Relaxed structures from a DFT study of gaseous SbO(OH)2; name: dihydroxooxoantimony

They can include metastable forms and fragments. An ion may have rearranged or come apart. Learned potentials proposed many of the starting structures.

The neutral form of SbO(OH)2 (2 H, 3 O and 1 Sb atoms, doublet), relaxed in ωB97X-D3(BJ):
6
pbc="F F F"
Sb 0.314 -1.026 -0.143
O 1.582 0.119 -1.112
O 0.416 -0.283 1.639
H 0.021 0.595 1.692
O -1.242 0.04 -0.639
H -1.091 0.556 -1.437

The cation of SbO(OH)2 (2 H, 3 O and 1 Sb atoms, charge +1, singlet), relaxed in ωB97X-D3(BJ):
6
pbc="F F F"
Sb 0.334 -1.219 0.068
O 0.845 0.452 -0.867
O 0.074 -0.514 1.781
H 0.148 0.435 1.961
O -0.623 0.429 -0.99
H -0.778 0.416 -1.953

The anion of SbO(OH)2 (2 H, 3 O and 1 Sb atoms, charge -1, singlet), relaxed in ωB97X-D3(BJ):
6
pbc="F F F"
Sb 0.191 -1.041 -0.152
O 1.52 0.048 -0.817
O 0.058 -0.218 1.681
H 0.594 0.581 1.6
O -1.379 -0.089 -0.979
H -0.984 0.719 -1.332
